Relaxed structures from a DFT study of interstitial H in amorphous In-Si oxide (In:Si = 5:1)

They can include metastable forms and reference structures, such as a clean host or a free molecule. Learned potentials proposed many of the starting structures, and made any amorphous part.

A periodic cell (HIn50O95Si10, charge -1), relaxed in r2SCAN:
156
Lattice="12.7055 0 0 0 12.7055 0 0 0 12.7055" pbc="T T T"
O 4.891 7.016 0.214
O 7.923 7.617 0.244
O 3.312 4.005 0.341
O 1.551 6.59 0.32
In 4.328 9.103 0.251
In 8.642 3.076 0.365
O 4.899 12.565 0.42
O 6.707 2.392 0.458
In 5.373 3.958 0.569
O 12.596 9.3 0.638
Si 11.775 0.085 0.895
O 0.311 3.575 0.858
O 10.637 5.611 0.895
In 12.096 7.167 0.966
O 2.957 10.357 1.433
O 0.256 11.804 1.439
In 2.997 12.579 1.436
O 6.944 5.003 1.539
O 8.001 0.169 1.636
In 1.857 4.821 1.551
In 6.549 7.023 1.725
O 10.042 10.242 1.802
In 6.151 1.123 2.021
O 9.658 3.123 2.145
O 5.101 8.664 2.215
O 11.181 0.734 2.279
In 11.418 4.278 2.37
O 0.259 5.874 2.487
O 1.915 1.304 2.599
O 5.127 3.079 2.562
In 12.04 10.239 2.595
O 11.272 8.117 2.833
O 4.421 0.39 2.973
In 9.213 1.25 2.969
In 3.099 9.212 3.163
In 9.351 9.065 3.343
O 2.686 4.373 3.445
O 7.603 7.938 3.396
In 3.433 2.405 3.544
In 6.809 4.169 3.531
O 1.048 9.292 3.536
In 0.159 1.052 3.693
O 7.373 2.131 3.744
O 12.364 3.064 3.914
O 5.63 5.985 3.957
In 6.1 9.328 3.978
In 12.658 7.243 4.116
O 7.676 10.594 4.187
O 8.544 5.225 4.294
O 12.281 11.787 4.252
O 4.365 10.355 4.396
O 9.149 0.022 4.638
O 11.261 5.43 4.607
In 3.52 5.838 4.656
O 3.431 7.867 4.684
O 10.281 10.056 4.907
In 4.304 12.369 4.986
Si 7.84 11.888 5.124
O 6.436 0.002 5.154
Si 9.787 5.594 5.273
O 1.291 6.144 5.284
In 7.178 6.748 5.268
O 2.267 12.147 5.257
O 4.249 1.839 5.436
In 0.863 10.437 5.37
O 9.434 7.189 5.538
In 0.348 4.275 5.598
In 6.425 2.021 5.848
O 6.571 4.07 5.759
O 12.431 8.53 5.803
In 10.805 11.947 5.862
O 6.022 8.481 5.98
O 1.395 2.578 6.237
O 11.175 1.269 6.275
In 4.054 9.174 6.311
O 3.529 4.873 6.511
In 10.416 8.838 6.58
O 9.735 4.747 6.7
O 8.202 11.644 6.724
O 2.166 9.691 6.822
O 4.474 11.396 7
O 0.297 11.883 7.013
O 8.207 1.578 7.116
In 3.294 2.687 7.225
In 0.566 7.213 7.23
In 10.031 2.739 7.296
O 7.39 6.564 7.371
In 2.444 11.782 7.429
In 0.247 1.292 7.572
O 0.161 5.187 7.575
O 10.723 10.716 7.608
In 6.315 4.565 7.748
H 8.903 9.004 7.844
Si 8.066 0.13 7.884
O 5.395 2.619 7.863
Si 3.387 5.577 8.006
O 10.996 7.399 7.966
O 2.507 6.933 8.094
O 2.363 1.036 8.314
O 6.529 0.037 8.408
O 11.816 2.788 8.442
O 4.927 5.998 8.383
In 9.295 6.303 8.505
In 6.151 7.838 8.469
O 4.374 9.061 8.502
O 0.41 8.889 8.627
O 2.99 4.221 8.841
In 5.43 10.944 8.799
In 12.438 10.968 8.899
O 7.917 4.782 9.054
O 9.113 12.5 9.057
In 9.216 10.335 9.22
O 7.029 9.695 9.269
O 9.447 2.782 9.367
In 2.379 8.922 9.44
O 1.885 11.156 9.44
O 12.322 0.303 9.53
In 12.346 4.509 9.512
In 5.764 1.438 9.766
In 11.623 7.894 9.976
Si 8.288 3.626 10.125
O 10.835 5.837 10.072
O 8.747 7.566 10.181
In 10.845 1.493 10.336
O 11.109 9.974 10.276
In 2.402 0.451 10.435
O 4.526 11.91 10.437
O 7.003 2.801 10.471
O 3.992 1.878 10.606
O 5.812 7.475 10.565
O 0.886 7.633 10.722
In 3.109 3.731 10.931
O 1.274 5.012 10.872
O 3.288 6.628 10.892
O 11.795 3.227 11.181
O 1.546 2.32 11.346
O 5.158 4.872 11.308
In 7.376 8.807 11.312
O 6.792 12.631 11.283
Si 1.729 6.474 11.413
Si 4.847 6.453 11.375
O 8.738 4.404 11.505
O 2.878 9.32 11.5
O 8.732 10.453 11.485
Si 5.478 11.848 11.795
O 9.449 1.53 11.897
In 9.439 6.346 11.935
O 10.902 7.844 12.036
O 5.84 10.255 12.122
Si 0.22 2.673 12.21
O 2.119 12.282 12.27
In 10.561 9.869 12.448
In 8.578 12.426 12.366
O 12.355 1.221 12.641
In 1.428 10.379 12.57
O 10.751 11.98 12.636

A periodic cell (HIn50O95Si10, charge -1), relaxed in HSE06:
156
Lattice="12.7055 0 0 0 12.7055 0 0 0 12.7055" pbc="T T T"
O 4.889 7.052 0.217
O 7.941 7.626 0.226
In 8.65 3.011 0.318
O 3.307 4.019 0.348
O 1.513 6.563 0.307
In 4.333 9.122 0.25
O 4.911 12.565 0.41
O 6.696 2.456 0.484
In 5.357 4.006 0.62
O 12.608 9.302 0.628
Si 11.763 0.075 0.885
O 0.315 3.553 0.86
O 10.65 5.625 0.887
In 12.095 7.171 0.968
O 2.972 10.355 1.443
O 0.243 11.805 1.437
In 3.033 12.584 1.431
O 8.009 0.225 1.597
In 1.844 4.816 1.554
O 6.856 5.075 1.622
In 6.578 7.088 1.699
O 10.07 10.222 1.789
In 6.165 1.166 2.031
O 9.674 3.111 2.088
O 5.119 8.677 2.217
O 11.168 0.731 2.264
In 11.416 4.271 2.346
O 0.243 5.866 2.485
O 1.939 1.282 2.617
O 5.12 3.088 2.588
In 12.058 10.23 2.581
O 11.286 8.123 2.838
O 4.444 0.4 2.964
In 9.204 1.272 2.959
In 3.103 9.218 3.174
In 9.36 9.085 3.33
O 2.707 4.388 3.43
O 7.614 7.963 3.397
O 1.056 9.319 3.538
In 0.148 1.052 3.637
In 3.433 2.415 3.55
In 6.782 4.195 3.581
O 7.376 2.153 3.724
O 12.36 3.058 3.907
In 6.108 9.352 3.972
O 5.614 5.969 4.102
In 12.637 7.221 4.123
O 7.663 10.636 4.138
O 12.28 11.798 4.249
O 8.527 5.247 4.322
O 4.369 10.362 4.387
O 9.145 0.039 4.625
O 11.246 5.43 4.624
In 3.51 5.841 4.682
O 3.417 7.87 4.68
O 10.253 10.05 4.912
In 4.301 12.372 4.974
O 6.43 0.018 5.147
Si 7.835 11.906 5.101
Si 9.775 5.592 5.297
O 1.276 6.13 5.277
In 7.185 6.793 5.291
O 2.283 12.141 5.264
O 4.234 1.837 5.439
In 0.873 10.455 5.361
In 0.332 4.273 5.611
O 9.428 7.183 5.583
O 6.612 4.018 5.793
O 12.441 8.517 5.797
In 10.8 11.949 5.844
In 6.41 2.003 5.867
O 6.024 8.52 5.956
O 11.153 1.253 6.307
O 1.375 2.597 6.276
In 4.056 9.187 6.298
O 3.507 4.856 6.521
In 10.442 8.839 6.576
O 9.733 4.729 6.708
O 8.181 11.637 6.696
O 2.171 9.701 6.797
O 4.472 11.392 7.003
O 0.315 11.886 7.009
O 8.2 1.558 7.12
In 3.28 2.678 7.238
In 0.586 7.218 7.226
In 10.02 2.728 7.302
O 7.371 6.587 7.391
In 2.447 11.781 7.425
In 0.234 1.287 7.578
O 0.144 5.21 7.572
O 10.743 10.715 7.573
In 6.316 4.561 7.745
Si 8.051 0.106 7.867
O 5.384 2.618 7.866
H 8.916 9.019 7.897
Si 3.382 5.558 8.014
O 10.974 7.42 7.984
O 2.506 6.912 8.098
O 2.357 1.025 8.32
O 6.519 0.028 8.408
O 11.813 2.8 8.436
O 4.925 5.978 8.373
In 9.284 6.318 8.514
In 6.116 7.827 8.493
O 4.356 9.056 8.492
O 0.428 8.885 8.624
In 5.428 10.933 8.793
O 3.003 4.206 8.858
In 12.442 10.964 8.876
O 7.925 4.771 9.037
O 9.088 12.456 9.034
In 9.231 10.331 9.21
O 7.002 9.673 9.272
O 9.446 2.772 9.364
O 1.883 11.158 9.435
O 12.28 0.293 9.496
In 12.345 4.514 9.5
In 2.376 8.93 9.454
In 5.777 1.448 9.753
In 11.635 7.892 9.97
Si 8.295 3.626 10.116
O 10.845 5.839 10.063
O 8.733 7.526 10.201
In 10.861 1.509 10.323
O 11.117 9.966 10.255
In 2.442 0.429 10.44
O 4.539 11.889 10.437
O 7.015 2.798 10.466
O 4.003 1.868 10.588
O 5.799 7.47 10.573
O 0.891 7.608 10.701
In 3.117 3.711 10.947
O 1.28 4.991 10.857
O 3.282 6.618 10.912
O 11.826 3.213 11.17
O 5.157 4.883 11.349
In 7.384 8.797 11.294
O 6.799 12.629 11.284
O 1.569 2.294 11.37
Si 1.72 6.452 11.405
Si 4.837 6.459 11.394
O 8.752 4.39 11.502
O 2.867 9.318 11.513
O 8.744 10.436 11.475
Si 5.489 11.844 11.792
O 9.455 1.492 11.86
In 9.46 6.338 11.926
O 10.915 7.846 12.028
O 5.849 10.254 12.126
Si 0.234 2.656 12.209
O 2.135 12.276 12.28
In 10.574 9.862 12.432
In 8.583 12.401 12.351
O 12.344 1.212 12.634
In 1.444 10.384 12.593
O 10.746 11.964 12.633

A periodic cell (HIn50O95Si10, charge -1), relaxed in r2SCAN:
156
Lattice="12.7055 0 0 0 12.7055 0 0 0 12.7055" pbc="T T T"
In 8.575 12.527 0.031
O 1.449 6.582 0.226
In 4.293 9.095 0.239
O 6.639 2.351 0.267
O 3.297 3.981 0.313
O 7.877 7.62 0.345
O 4.792 12.51 0.328
In 8.515 3.257 0.375
O 4.734 6.907 0.411
In 5.338 3.92 0.618
O 12.698 9.253 0.741
O 0.289 3.669 0.793
O 10.619 5.669 0.821
In 12.057 7.215 0.934
Si 11.793 0.192 1.008
O 7.076 4.928 1.42
O 2.851 10.251 1.374
In 1.848 4.879 1.487
O 0.269 11.869 1.454
In 2.621 12.43 1.46
In 5.915 1.005 1.78
In 6.513 6.985 1.809
O 7.878 0.315 1.896
O 10.183 10.427 1.86
O 9.601 3.283 2.134
O 5.125 8.711 2.199
O 11.162 0.821 2.38
In 11.403 4.384 2.405
O 0.282 5.944 2.419
O 5.211 2.926 2.564
In 12.204 10.234 2.633
O 1.691 1.244 2.744
O 4.184 0.325 2.825
O 11.282 8.206 2.834
In 9.208 1.468 3.087
In 3.16 9.175 3.15
In 9.341 9.162 3.236
O 2.805 4.373 3.274
In 3.334 2.352 3.416
In 6.95 4.263 3.436
O 7.694 7.912 3.386
O 1.14 9.255 3.635
O 5.648 5.948 3.74
O 12.345 3.23 3.932
O 7.601 10.704 3.853
In 12.695 1.151 4.019
O 7.616 2.468 4.037
In 6.186 9.247 3.962
In 12.667 7.214 4.067
O 11.109 5.691 4.293
O 12.249 11.617 4.326
O 4.429 10.293 4.43
O 9.12 0.033 4.61
O 8.471 5.452 4.564
O 6.367 0.187 4.708
In 3.381 5.762 4.654
O 3.462 7.789 4.698
Si 7.7 11.963 4.838
In 4.32 12.352 4.874
O 9.947 9.892 5.083
O 4.167 1.858 5.317
Si 9.899 5.433 5.341
O 1.237 6.017 5.27
O 2.344 12.066 5.334
In 6.863 6.465 5.492
In 0.921 10.43 5.456
In 6.261 2.222 5.675
In 12.695 4.19 5.84
O 12.488 8.465 5.785
O 11.502 1.157 5.903
O 6.377 4.335 5.925
O 6.083 8.38 5.901
In 10.699 11.877 5.856
O 10.318 4.026 6.039
O 1.368 2.595 6.24
In 4.163 9.128 6.296
O 9.877 6.656 6.449
O 3.574 4.877 6.537
O 7.747 11.648 6.467
In 10.598 8.682 6.595
O 7.917 1.746 6.896
O 2.253 9.56 6.879
O 4.627 11.443 7.001
In 0.919 7.246 7.085
O 0.46 11.845 7.12
In 3.263 2.658 7.17
In 10.034 2.365 7.274
Si 8.056 0.226 7.48
O 10.893 10.593 7.519
In 2.598 11.764 7.476
In 0.298 1.244 7.59
O 12.675 5.472 7.593
O 7.305 6.507 7.577
O 9.647 0.177 7.734
O 5.307 2.455 7.792
In 6.475 4.334 8.018
O 11.887 2.922 8.107
Si 3.494 5.481 8.062
O 2.703 6.901 8.13
O 2.401 1.02 8.365
O 0.341 8.803 8.505
O 4.491 9.043 8.462
O 8.649 4.451 8.562
O 5.003 5.76 8.612
In 9.237 6.473 8.585
O 10.087 8.406 8.626
In 5.673 10.901 8.716
O 6.967 12.677 8.659
O 2.922 4.153 8.831
In 6.096 7.666 8.772
In 12.543 10.986 8.95
In 9.352 10.475 9.026
In 2.452 8.907 9.33
O 7.143 9.536 9.282
In 12.264 4.52 9.43
O 2.013 11.086 9.43
O 12.267 0.331 9.51
O 9.504 2.281 9.456
In 5.866 1.419 9.746
O 6.98 3.14 9.853
Si 8.56 3.514 9.909
O 10.897 6.035 9.932
In 11.74 8.024 10.028
O 8.197 7.104 10.335
O 4.729 11.971 10.316
In 2.562 0.46 10.466
O 1.018 7.586 10.569
In 10.895 1.285 10.697
O 4.123 1.914 10.651
O 1.154 4.939 10.827
O 5.531 7.626 10.815
In 3.12 3.731 10.911
O 12.186 10.127 10.869
O 3.274 6.296 10.965
O 11.838 3.167 11.068
H 8.831 10.753 11.083
O 8.871 4.31 11.306
Si 1.684 6.377 11.349
O 1.609 2.293 11.389
O 5.348 4.89 11.43
In 7.335 8.757 11.389
O 2.944 9.213 11.395
O 6.918 12.616 11.436
Si 4.796 6.39 11.565
Si 5.537 11.834 11.77
In 9.355 6.354 11.96
O 10.771 7.967 11.963
O 8.693 10.425 12.017
O 9.388 1.601 12.112
O 5.832 10.235 12.088
Si 0.259 2.738 12.174
In 1.304 10.242 12.153
O 2.053 12.179 12.177
In 10.787 9.99 12.565
O 12.343 1.309 12.685
O 10.752 12.137 12.677

A periodic cell (HIn50O95Si10, charge -1), relaxed in HSE06:
156
Lattice="12.7055 0 0 0 12.7055 0 0 0 12.7055" pbc="T T T"
O 10.745 12.106 0.016
In 8.596 12.499 0.026
O 1.432 6.548 0.215
O 6.642 2.385 0.267
In 8.54 3.187 0.336
O 3.303 4.009 0.298
O 7.863 7.635 0.342
In 4.281 9.118 0.254
O 4.806 12.503 0.318
O 4.746 6.961 0.378
In 5.34 3.943 0.615
O 0.007 9.264 0.738
O 0.284 3.652 0.795
O 10.624 5.688 0.846
In 12.081 7.217 0.94
Si 11.781 0.187 1.021
O 2.865 10.259 1.401
In 1.835 4.858 1.484
O 7.019 4.976 1.453
O 0.267 11.886 1.481
In 2.604 12.422 1.479
In 5.902 1.012 1.737
In 6.506 7.018 1.801
O 7.874 0.351 1.861
O 10.198 10.381 1.863
O 9.6 3.262 2.095
O 5.116 8.703 2.218
O 11.145 0.822 2.388
In 11.384 4.395 2.413
O 0.282 5.937 2.419
O 5.199 2.913 2.533
In 12.215 10.229 2.632
O 4.189 0.323 2.812
O 1.703 1.236 2.78
O 11.307 8.202 2.837
In 9.176 1.475 3.085
In 9.356 9.145 3.243
In 3.162 9.184 3.168
O 2.812 4.372 3.264
In 3.349 2.352 3.415
In 6.935 4.288 3.434
O 7.695 7.936 3.354
O 1.145 9.277 3.644
O 5.63 5.934 3.804
O 12.328 3.232 3.93
O 7.586 10.713 3.881
In 12.675 1.155 3.999
O 7.602 2.501 4.033
In 6.192 9.244 3.971
In 12.658 7.201 4.072
O 11.083 5.689 4.287
O 12.247 11.607 4.33
O 4.439 10.293 4.436
O 9.108 0.043 4.607
O 8.456 5.464 4.602
In 3.381 5.763 4.647
O 6.365 0.198 4.741
O 3.435 7.786 4.694
Si 7.693 11.972 4.857
In 4.324 12.355 4.866
O 9.946 9.876 5.082
O 4.178 1.87 5.312
O 1.229 6.01 5.253
O 2.368 12.062 5.346
Si 9.894 5.436 5.36
In 6.839 6.441 5.54
In 0.931 10.443 5.454
In 6.266 2.235 5.682
In 0.021 4.186 5.814
O 12.497 8.442 5.791
In 10.694 11.873 5.837
O 11.512 1.141 5.888
O 6.045 8.361 5.886
O 6.384 4.33 5.983
O 10.319 4.032 6.058
O 1.367 2.592 6.26
In 4.143 9.132 6.282
O 3.55 4.867 6.523
O 9.901 6.657 6.464
O 7.765 11.658 6.482
In 10.614 8.685 6.591
O 7.919 1.752 6.891
O 2.252 9.584 6.866
O 4.629 11.449 7.014
In 0.909 7.219 7.087
O 0.479 11.845 7.125
In 3.26 2.648 7.172
In 10.053 2.354 7.254
Si 8.062 0.241 7.488
O 10.903 10.605 7.497
In 2.607 11.758 7.481
In 0.305 1.23 7.584
O 0.021 5.418 7.572
O 7.314 6.579 7.592
O 9.652 0.206 7.737
O 5.294 2.45 7.802
Si 3.487 5.472 8.045
O 11.884 2.878 8.138
In 6.451 4.324 8.055
O 2.694 6.888 8.115
O 2.401 1.008 8.372
O 4.457 9.056 8.448
O 0.359 8.786 8.509
O 8.566 4.517 8.607
O 5 5.77 8.566
In 9.232 6.505 8.604
O 10.118 8.417 8.613
In 6.049 7.697 8.729
In 5.677 10.908 8.711
O 6.967 12.692 8.659
O 2.952 4.144 8.832
In 12.548 10.978 8.939
In 9.372 10.471 9.019
In 2.443 8.907 9.337
O 7.108 9.528 9.278
O 9.509 2.354 9.429
In 12.274 4.507 9.409
O 2.011 11.085 9.432
O 12.25 0.313 9.497
In 5.843 1.419 9.724
O 6.973 3.117 9.874
Si 8.537 3.544 9.919
O 10.936 6.034 9.867
In 11.748 8.011 10.028
O 4.755 11.97 10.316
O 8.289 7.14 10.384
In 2.563 0.449 10.476
In 10.894 1.323 10.628
O 4.11 1.902 10.643
O 1.02 7.579 10.574
O 1.173 4.931 10.797
O 5.563 7.596 10.769
In 3.106 3.714 10.914
O 12.19 10.121 10.861
O 3.275 6.317 10.96
O 11.853 3.165 11.064
H 8.835 10.73 11.088
O 8.862 4.316 11.327
Si 1.688 6.365 11.34
O 1.607 2.275 11.41
O 5.341 4.904 11.435
In 7.329 8.748 11.372
O 2.935 9.22 11.404
Si 4.797 6.404 11.548
O 6.94 12.588 11.457
Si 5.556 11.821 11.77
O 9.394 1.554 12.047
In 9.347 6.374 12.021
O 10.811 7.948 11.976
O 8.709 10.403 12.012
In 1.298 10.247 12.134
O 5.824 10.22 12.088
Si 0.252 2.718 12.182
O 2.061 12.171 12.19
In 10.797 9.971 12.565
O 12.318 1.299 12.689

A periodic cell (HIn50O95Si10, charge -1), relaxed in r2SCAN:
156
Lattice="12.7055 0 0 0 12.7055 0 0 0 12.7055" pbc="T T T"
O 1.386 6.678 0.145
O 6.635 2.386 0.224
In 4.412 9.031 0.239
In 8.526 3.245 0.32
O 3.31 4.069 0.296
O 7.894 7.637 0.328
O 12.694 9.426 0.433
O 4.766 12.622 0.407
O 4.726 6.79 0.484
In 5.349 3.961 0.602
O 0.266 3.724 0.79
O 10.61 5.689 0.808
In 12.07 7.253 0.851
Si 11.813 0.225 0.961
O 2.936 10.274 1.289
O 7.133 4.901 1.401
In 1.861 4.92 1.459
O 0.318 11.975 1.466
In 2.728 12.447 1.491
O 7.925 0.27 1.728
In 5.991 1.048 1.772
In 6.58 6.937 1.826
O 10.227 10.457 1.826
O 9.593 3.254 2.091
O 5.202 8.662 2.169
O 11.181 0.853 2.338
In 11.38 4.415 2.384
O 0.317 5.968 2.37
O 5.264 2.945 2.544
In 12.303 10.29 2.509
O 11.428 8.271 2.685
O 1.827 1.244 2.772
O 4.321 0.32 2.91
In 9.204 1.4 2.993
In 3.208 9.151 3.059
In 9.456 9.165 3.23
O 2.814 4.327 3.253
O 7.791 7.961 3.299
In 7.004 4.188 3.428
In 3.453 2.343 3.502
O 1.223 9.417 3.553
O 5.706 5.875 3.716
In 0.049 1.192 3.91
In 6.254 9.245 3.917
O 12.293 3.216 3.968
In 12.683 7.211 4.016
O 7.649 2.379 4.06
O 7.687 10.68 4.083
O 11.065 5.779 4.159
O 4.447 10.24 4.317
O 12.433 11.76 4.328
O 8.488 5.452 4.547
O 9.216 0.033 4.585
In 3.345 5.725 4.631
O 3.393 7.75 4.616
In 4.481 12.275 4.888
O 6.506 0.154 4.989
O 10.191 9.866 5.03
Si 7.858 11.962 5.023
O 1.222 5.967 5.235
Si 9.934 5.524 5.289
O 4.295 1.811 5.381
In 6.858 6.378 5.493
In 1.081 10.435 5.469
O 12.575 8.522 5.631
O 2.639 11.9 5.63
In 10.797 11.814 5.729
O 6.075 8.261 5.762
In 6.425 2.153 5.85
In 0.051 4.15 5.917
O 10.39 4.133 6.002
O 6.508 4.252 5.977
O 11.355 1.09 6.177
O 1.43 2.49 6.165
In 4.175 8.982 6.251
O 9.926 6.751 6.388
O 3.644 4.891 6.526
H 6.315 10.584 6.477
O 8.108 11.641 6.641
In 10.778 8.796 6.734
O 5.393 10.828 6.656
In 0.945 7.296 7.017
O 2.247 9.304 6.977
O 8.19 1.538 7.126
In 10.102 2.513 7.247
In 3.304 2.605 7.179
O 0.615 11.757 7.186
In 0.326 1.202 7.608
O 12.698 5.535 7.569
O 7.256 6.506 7.573
O 10.691 10.818 7.567
O 5.353 2.51 7.843
In 2.71 11.698 7.779
Si 7.986 0.077 7.856
O 12.035 3.018 7.981
In 6.459 4.374 8.078
Si 3.512 5.471 8.06
O 2.657 6.841 8.168
O 12.502 8.681 8.222
O 6.464 0.007 8.435
O 2.348 1.066 8.496
O 8.639 4.476 8.514
In 9.192 6.499 8.483
O 4.559 8.864 8.457
O 9.754 8.499 8.556
O 4.993 5.775 8.674
O 2.927 4.129 8.797
In 5.338 10.88 8.83
In 6.229 7.659 8.938
In 12.381 10.96 8.888
O 9.009 12.444 9.044
In 2.588 8.804 9.331
In 9.226 10.392 9.313
O 9.71 2.435 9.38
In 12.264 4.574 9.383
O 7.076 9.715 9.393
O 12.247 0.335 9.473
In 5.883 1.463 9.839
O 10.811 6.051 9.845
O 1.541 10.623 9.833
O 7.093 3.101 9.857
Si 8.646 3.548 9.872
In 11.573 8.026 9.955
O 8.098 7.153 10.285
O 0.984 7.71 10.429
O 11.15 10.142 10.374
O 4.486 11.932 10.523
In 2.599 0.676 10.591
In 10.903 1.275 10.674
O 4.175 2.055 10.731
O 1.123 5.06 10.752
In 3.135 3.871 10.893
O 11.841 3.213 11.024
O 3.258 6.344 10.968
O 5.528 7.7 10.96
O 8.915 4.345 11.279
Si 1.643 6.501 11.267
O 6.767 0.001 11.351
O 1.623 2.436 11.414
O 5.335 4.915 11.379
O 3.096 9.083 11.408
In 7.375 8.896 11.463
Si 4.782 6.407 11.604
O 8.763 10.505 11.619
Si 5.45 11.889 11.848
In 9.308 6.37 11.942
O 9.311 1.592 11.961
O 10.763 7.933 11.954
In 1.537 10.298 12.032
Si 0.235 2.814 12.16
O 5.89 10.348 12.244
O 2.064 12.297 12.214
In 10.68 10.02 12.477
In 8.546 12.459 12.493
O 12.337 1.37 12.648
O 10.789 12.178 12.621

A periodic cell (HIn50O95Si10, charge -1), relaxed in HSE06:
156
Lattice="12.7055 0 0 0 12.7055 0 0 0 12.7055" pbc="T T T"
O 6.634 2.387 0.196
O 1.373 6.667 0.153
In 8.522 3.229 0.298
O 3.325 4.112 0.301
O 7.896 7.642 0.31
In 4.424 9.035 0.258
O 4.774 6.826 0.448
O 0.005 9.449 0.424
O 4.782 12.598 0.402
In 5.367 3.97 0.579
O 0.266 3.696 0.809
O 10.624 5.686 0.815
Si 11.791 0.22 0.935
In 12.077 7.243 0.861
O 7.179 4.892 1.309
O 2.954 10.267 1.302
In 1.851 4.906 1.459
O 0.303 12.016 1.493
In 2.778 12.431 1.478
O 7.927 0.285 1.704
In 5.996 1.051 1.728
In 6.619 6.944 1.815
O 10.279 10.458 1.817
O 9.544 3.266 2.104
O 5.196 8.653 2.183
O 11.147 0.877 2.29
In 11.368 4.395 2.387
O 0.316 5.954 2.386
O 5.289 2.938 2.494
In 12.341 10.291 2.484
O 1.897 1.251 2.727
O 11.456 8.281 2.676
O 4.362 0.309 2.904
In 9.18 1.397 2.99
In 3.211 9.145 3.073
O 2.824 4.322 3.248
O 7.836 8.03 3.24
In 9.479 9.219 3.228
In 7.135 4.199 3.327
In 3.514 2.35 3.479
O 5.892 5.87 3.607
O 1.256 9.54 3.57
In 0.083 1.172 3.758
In 6.267 9.221 3.917
O 12.28 3.163 3.971
In 12.585 7.17 4.036
O 7.644 2.404 4.067
O 11.014 5.741 4.136
O 7.649 10.701 4.114
O 4.452 10.215 4.328
O 12.43 11.833 4.352
O 9.198 0.043 4.58
O 8.486 5.424 4.619
O 3.368 7.698 4.58
In 3.123 5.705 4.684
In 4.495 12.26 4.873
O 6.494 0.183 5.02
O 10.203 9.893 5.026
Si 7.84 11.984 5.039
Si 9.938 5.508 5.322
O 1.1 5.935 5.253
O 4.286 1.838 5.375
In 6.805 6.311 5.5
In 1.093 10.476 5.479
O 12.568 8.511 5.614
O 2.668 11.919 5.635
O 6.021 8.193 5.716
In 10.786 11.842 5.736
In 6.403 2.188 5.843
In 0.013 4.094 5.985
O 10.416 4.122 6.035
O 6.463 4.261 6.043
O 1.415 2.501 6.247
In 4.16 8.971 6.233
O 11.284 1.064 6.329
O 9.981 6.737 6.404
O 3.583 4.898 6.532
H 6.345 10.536 6.46
O 5.431 10.785 6.641
O 8.109 11.662 6.646
In 10.782 8.815 6.726
O 2.233 9.272 6.927
In 0.912 7.304 7.035
O 8.158 1.555 7.144
In 3.293 2.603 7.203
O 0.651 11.757 7.215
In 10.079 2.507 7.289
In 0.305 1.198 7.649
O 0.04 5.512 7.6
O 7.264 6.539 7.572
O 10.713 10.82 7.557
In 2.74 11.725 7.775
Si 7.968 0.088 7.861
O 5.327 2.506 7.858
O 12.014 3.02 8.031
In 6.432 4.37 8.117
Si 3.491 5.48 8.066
O 2.636 6.847 8.17
O 12.478 8.668 8.217
O 4.54 8.862 8.438
O 6.454 0.009 8.45
O 2.334 1.068 8.534
O 8.606 4.503 8.536
In 9.186 6.519 8.489
O 9.736 8.516 8.521
O 4.984 5.792 8.636
O 2.945 4.137 8.822
In 5.314 10.886 8.801
In 6.222 7.687 8.898
In 12.38 10.958 8.892
O 8.992 12.432 9.037
In 2.598 8.801 9.344
In 9.222 10.39 9.294
O 9.681 2.451 9.401
In 12.274 4.59 9.4
O 7.061 9.719 9.382
O 12.224 0.322 9.49
In 5.876 1.462 9.842
O 10.821 6.065 9.822
O 7.078 3.106 9.869
Si 8.625 3.571 9.881
O 1.5 10.56 9.862
In 11.572 8.026 9.954
O 8.152 7.177 10.303
O 0.981 7.699 10.434
O 11.13 10.121 10.356
O 4.5 11.927 10.526
In 2.619 0.679 10.613
In 10.907 1.306 10.666
O 4.181 2.055 10.745
O 1.136 5.054 10.771
In 3.141 3.871 10.909
O 5.554 7.678 10.904
O 11.86 3.218 11.031
O 3.255 6.364 10.974
O 8.913 4.354 11.285
Si 1.645 6.5 11.276
O 1.64 2.432 11.444
O 5.309 4.916 11.36
In 7.38 8.889 11.44
O 3.116 9.077 11.421
O 6.774 12.7 11.361
Si 4.789 6.42 11.579
O 8.767 10.495 11.624
Si 5.464 11.87 11.84
O 9.334 1.58 11.976
In 9.313 6.381 11.961
O 10.793 7.925 11.968
In 1.557 10.285 12.023
Si 0.243 2.805 12.167
O 5.895 10.331 12.237
O 2.083 12.279 12.218
In 10.689 10.011 12.462
In 8.555 12.451 12.476
O 12.329 1.36 12.626
O 10.788 12.159 12.6
